Relaxed structures: Fd-3m ZnAl2S4(100) on R-3m NaScO2(10-14)

2 cells of ZnAl2S4(100) on 5 of NaScO2(10-14), with [011] along [3-2-1-1]; the film is strained by +2.6% and −0.1% in the plane and −1.3% along its normal. The learned potential PET-MAD placed the film on the substrate, for up to three pairs of terminations. DFT then relaxed up to 6 Å on each side of the interface, with the rest of the substrate held and the rest of the film rigid, and the same atoms of each slab alone.

The interface (32 Al, 40 Na, 80 O, 64 S, 40 Sc and 16 Zn atoms), relaxed in r2SCAN+rVV10:
272
Lattice="3.155 6.4756 0 -12.62 6.4756 0 0 0 51.84" pbc="T T F"
Na -1.577 2.211 6.57
O -6.312 4.053 6.607
O -3.157 4.053 6.607
O -0.002 4.053 6.607
Na -11.042 8.687 6.57
Na -7.887 8.687 6.57
Na -4.732 8.687 6.57
Na -1.577 8.687 6.57
O -9.467 10.529 6.607
O -6.312 10.529 6.607
O 0.001 0.351 6.828
Sc -7.889 5.35 6.8
Sc -4.734 5.35 6.8
Sc -1.579 5.35 6.8
Sc 1.576 5.35 6.8
O -9.464 6.827 6.828
O -6.309 6.827 6.828
O -3.154 6.827 6.828
O 0.001 6.827 6.828
Sc -7.889 11.825 6.8
O -7.888 5.541 8.825
O -4.733 5.541 8.825
O -1.578 5.541 8.825
O 1.577 5.541 8.825
O -7.888 12.017 8.825
Sc -0.001 0.523 8.919
Sc -9.466 6.999 8.919
Sc -6.311 6.999 8.919
Sc -3.156 6.999 8.919
Sc -0.001 6.999 8.919
Na -6.311 3.714 8.957
Na -3.156 3.714 8.957
Na -0.001 3.714 8.957
Na -9.466 10.19 8.957
Na -6.311 10.19 8.957
O -1.577 1.916 9.077
O -11.042 8.392 9.077
O -7.887 8.392 9.077
O -4.732 8.392 9.077
O -1.577 8.392 9.077
O 0 0.598 11.062
O -9.465 7.073 11.062
O -6.31 7.073 11.062
O -3.155 7.073 11.062
O 0 7.073 11.062
Sc -1.577 2.028 11.191
Na -7.888 5.265 11.191
Na -4.732 5.265 11.191
Na -1.577 5.265 11.191
Na 1.578 5.265 11.191
Sc -11.043 8.503 11.191
Sc -7.887 8.503 11.191
Sc -4.732 8.503 11.191
Sc -1.577 8.503 11.191
Na -7.888 11.741 11.191
O -6.31 3.458 11.319
O -3.155 3.458 11.319
O 0 3.458 11.319
O -9.465 9.933 11.319
O -6.31 9.933 11.319
O -1.577 2.135 13.321
O -11.043 8.61 13.321
O -7.888 8.61 13.321
O -4.733 8.61 13.321
O -1.578 8.61 13.321
Na 0 0.327 13.449
Sc -6.31 3.565 13.449
Sc -3.155 3.565 13.449
Sc 0 3.565 13.449
Na -9.465 6.803 13.449
Na -6.31 6.803 13.449
Na -3.155 6.802 13.449
Na 0 6.803 13.449
Sc -9.465 10.04 13.449
Sc -6.31 10.04 13.449
O -7.888 4.995 13.578
O -4.732 4.995 13.578
O -1.577 4.995 13.578
O 1.577 4.995 13.578
O -7.887 11.47 13.578
O -6.31 3.672 15.58
O -3.155 3.672 15.58
O 0 3.672 15.58
O -9.465 10.147 15.58
O -6.31 10.147 15.58
Na -1.577 1.864 15.708
Sc -7.888 5.102 15.708
Sc -4.733 5.102 15.708
Sc -1.577 5.102 15.708
Sc 1.578 5.102 15.708
Na -11.043 8.34 15.708
Na -7.887 8.34 15.708
Na -4.732 8.34 15.708
Na -1.578 8.34 15.708
Sc -7.888 11.578 15.708
O 0 0.056 15.837
O -9.465 6.532 15.837
O -6.31 6.532 15.837
O -3.155 6.532 15.837
O 0 6.532 15.837
O -7.888 5.209 17.839
O -4.733 5.209 17.839
O -1.577 5.209 17.839
O 1.577 5.209 17.839
O -7.888 11.685 17.839
Sc 0.004 0.166 17.971
Na -6.3 3.396 17.982
Na -3.158 3.383 17.963
Na 0.009 3.391 17.978
Sc -6.328 6.616 17.963
Sc -3.136 6.621 17.961
Sc 0.009 6.648 17.966
Sc -9.474 6.651 17.969
Na -9.472 9.87 17.971
Na -6.314 9.877 17.975
O -1.569 1.583 18.102
O -1.586 8.047 18.082
O -11.049 8.057 18.101
O -7.876 8.056 18.083
O -4.732 8.065 18.124
O -0.004 0.269 20.105
Na -1.564 4.935 20.147
O -9.467 6.749 20.064
O -6.295 6.732 20.093
O -3.175 6.737 20.082
O 0.022 6.738 20.08
Sc -1.572 1.674 20.244
Na -4.746 4.942 20.222
Na 1.568 4.955 20.207
Sc -7.881 8.123 20.23
Sc -4.719 8.13 20.157
Na -7.856 11.425 20.197
O -3.163 3.107 20.295
Na -7.896 4.928 20.296
Sc -1.583 8.139 20.251
Sc -11.049 8.157 20.272
O -9.487 9.631 20.339
O 0.018 3.129 20.391
O -6.246 9.524 20.417
O -3.204 9.541 20.431
O -7.968 8.282 22.233
Sc -3.155 3.325 22.33
O -1.599 4.624 22.326
O -1.522 8.302 22.257
O -11.038 8.372 22.337
O -1.576 1.844 22.356
Sc -9.396 9.72 22.366
O -7.851 11.049 22.426
Sc -6.217 3.316 22.538
Sc -0.103 3.267 22.496
O -4.712 4.636 22.532
Sc -6.356 9.765 22.479
O -7.894 4.526 22.616
Na -3.075 6.425 22.64
Na -12.494 6.525 22.638
Na -6.389 6.385 22.723
Na -0.104 6.512 22.688
Na -9.48 6.437 22.828
O -4.669 8.24 22.956
O 1.693 4.632 23.064
Al 1.71 4.918 24.846
Al -4.685 8.332 24.767
S -6.867 8.055 24.898
S -0.409 4.325 25.034
S -2.563 8.819 25.106
S -8.851 12.092 25.192
Zn -1.632 4.795 26.822
Zn -7.97 8.117 26.825
S -0.082 1.708 27.437
S -6.386 4.976 27.353
Al -2.459 9.216 27.45
S -4.715 8.512 27.502
Al -8.78 12.438 27.497
S -3.16 3.288 27.619
S 1.591 5.251 27.558
S -9.437 6.566 27.624
S -1.411 6.895 27.692
S -7.713 10.18 27.753
Al 0.938 7.495 27.923
Al -5.363 10.768 27.908
Zn 0.757 3.4 28.796
Zn -5.55 6.653 28.761
S -2.231 9.104 29.938
S -8.521 12.357 29.97
Al -3.162 3.526 30.073
S -0.899 4.381 30.145
S -3.812 5.854 30.121
Al -9.451 6.784 30.073
Al -1.578 6.757 30.082
S -7.186 7.63 30.145
S -10.107 9.102 30.136
Al -7.869 10.015 30.105
S 0.669 7.65 30.169
S -5.613 10.908 30.161
Zn 2.416 6.73 31.337
Zn -3.895 9.967 31.337
S -3.051 3.629 32.481
S -1.585 6.593 32.479
S -9.361 6.867 32.481
S -7.895 9.83 32.479
S 0.102 2.01 32.631
Al -0.739 4.3 32.552
S 1.571 4.974 32.631
S -6.208 5.247 32.631
Al -3.895 5.919 32.558
Al -7.049 7.538 32.552
S -4.74 8.211 32.631
Al -10.205 9.157 32.558
Zn -0.74 8.346 33.772
Zn -7.05 11.584 33.772
S -0.62 4.23 34.945
S -4.016 5.992 34.947
S -6.93 7.468 34.945
S -10.326 9.23 34.947
Al 0.048 1.875 35.019
Al -6.262 5.113 35.019
Al 1.626 5.113 35.02
Al -4.684 8.351 35.02
S 0.958 7.467 35.093
S -2.437 9.231 35.089
S -5.352 10.705 35.093
S -8.747 12.469 35.089
Zn -2.317 5.111 36.264
Zn -8.627 8.348 36.264
S -0.007 1.736 37.406
S -6.317 4.974 37.406
S 1.681 5.248 37.408
S -4.629 8.486 37.408
Al 0.837 7.538 37.485
Al -2.317 9.157 37.479
Al -5.473 10.776 37.485
Al -8.627 12.394 37.479
S -3.162 3.355 37.557
S -9.472 6.593 37.557
S -1.475 6.866 37.558
S -7.785 10.104 37.558
Zn 0.837 3.489 38.699
Zn -5.473 6.727 38.699
S -0.903 4.456 39.841
S -7.213 7.693 39.841
S 0.67 7.625 39.871
S -2.234 9.1 39.891
S -5.64 10.863 39.871
S -8.544 12.338 39.891
Al -3.15 3.547 39.952
Al -9.46 6.785 39.952
Al -1.586 6.797 39.96
Al -7.896 10.035 39.96
S -3.789 5.883 40.093
S -10.099 9.121 40.093
Zn 2.246 6.505 41.176
Zn -4.064 9.742 41.176
Al -0.673 4.368 42.09
Al -6.984 7.606 42.09
S -0.005 2.018 42.222
S -6.315 5.255 42.222
S -2.968 3.658 42.323
S -9.278 6.895 42.323
S -1.553 6.613 42.437
S -7.863 9.851 42.437
S 1.48 4.924 42.668
Al -3.991 5.918 42.655
S -4.83 8.162 42.668
Al -10.301 9.156 42.655
Zn -0.058 8.091 43.487
Zn -6.368 11.329 43.487
Al -0.053 1.819 44.469
Al -6.363 5.057 44.469
S -4.304 5.484 44.917
S -10.614 8.721 44.917
S -1.99 1.494 45.336
S -8.3 4.731 45.336

The strained slab of Fd-3m ZnAl2S4(100) alone (32 Al, 64 S and 16 Zn atoms), relaxed in r2SCAN+rVV10:
112
Lattice="3.155 6.4756 0 -12.62 6.4756 0 0 0 34.56" pbc="T T F"
S -0.379 4.674 6.953
S -6.689 7.912 6.952
S -2.713 8.776 7.366
S -9.023 12.014 7.367
Al 1.548 5.075 7.801
Al -4.762 8.313 7.8
Zn -1.596 4.853 8.801
Zn -7.906 8.091 8.8
S -0.083 1.7 9.631
S -6.394 4.938 9.631
Al -2.394 9.171 9.63
Al -8.703 12.408 9.631
S -3.111 3.381 9.849
S -9.42 6.62 9.849
S 1.587 5.269 10.05
S -1.378 6.903 9.962
S -4.724 8.507 10.049
S -7.689 10.14 9.961
Al 0.916 7.62 10.191
Al -5.395 10.858 10.191
Zn 0.682 3.281 11.119
Zn -5.628 6.519 11.119
S -2.197 9.128 12.195
S -8.507 12.366 12.195
Al -3.147 3.565 12.336
Al -9.458 6.802 12.336
Al -1.552 6.792 12.342
Al -7.862 10.03 12.342
S -0.89 4.395 12.425
S -3.794 5.871 12.402
S -7.201 7.633 12.425
S 0.694 7.696 12.441
S -10.103 9.108 12.402
S -5.616 10.933 12.441
Zn 2.431 6.738 13.599
Zn -3.879 9.976 13.599
S -3.036 3.637 14.743
S -1.569 6.601 14.741
S -9.346 6.875 14.743
S -7.879 9.839 14.741
Al -0.724 4.308 14.814
Al -3.88 5.928 14.82
Al -7.034 7.546 14.814
Al -10.189 9.166 14.82
S 0.118 2.018 14.893
S 1.586 4.982 14.893
S -6.192 5.256 14.893
S -4.724 8.22 14.893
Zn -0.725 8.354 16.035
Zn -7.034 11.592 16.035
S -0.604 4.239 17.207
S -4 6.001 17.209
S -6.914 7.476 17.207
S -10.31 9.239 17.209
Al 0.064 1.884 17.281
Al -6.246 5.122 17.281
Al 1.642 5.122 17.282
Al -4.668 8.359 17.282
S 0.974 7.476 17.355
S -2.422 9.24 17.351
S -5.336 10.714 17.355
S -8.732 12.477 17.351
Zn -2.301 5.119 18.526
Zn -8.611 8.357 18.526
S 0.009 1.744 19.668
S -6.301 4.982 19.668
S 1.697 5.256 19.67
Al 0.853 7.547 19.747
S -4.613 8.494 19.67
Al -2.301 9.165 19.741
Al -5.457 10.784 19.747
Al -8.611 12.403 19.741
S -3.146 3.363 19.82
S -9.456 6.601 19.82
S -1.46 6.875 19.82
S -7.77 10.113 19.82
Zn 0.853 3.498 20.961
Zn -5.457 6.735 20.961
S -0.888 4.464 22.103
S 0.686 7.633 22.133
S -7.198 7.702 22.103
S -5.624 10.871 22.133
Al -3.134 3.555 22.214
Al -9.444 6.793 22.214
Al -1.57 6.806 22.222
S -2.218 9.109 22.153
Al -7.88 10.043 22.222
S -8.528 12.346 22.153
S -3.773 5.892 22.355
S -10.083 9.13 22.355
Zn 2.261 6.513 23.438
Zn -4.049 9.751 23.438
Al -0.658 4.377 24.352
Al -6.968 7.614 24.352
S 0.011 2.026 24.484
S -6.299 5.264 24.484
S -2.952 3.666 24.585
S -9.262 6.904 24.585
S -1.538 6.622 24.699
S -7.848 9.859 24.699
S 1.495 4.933 24.93
Al -3.975 5.927 24.917
S -4.815 8.171 24.93
Al -10.285 9.164 24.917
Zn -0.043 8.1 25.749
Zn -6.353 11.337 25.749
Al -0.038 1.827 26.731
Al -6.348 5.065 26.731
S -4.288 5.492 27.179
S -10.598 8.73 27.179
S -1.975 1.502 27.598
S -8.285 4.74 27.598
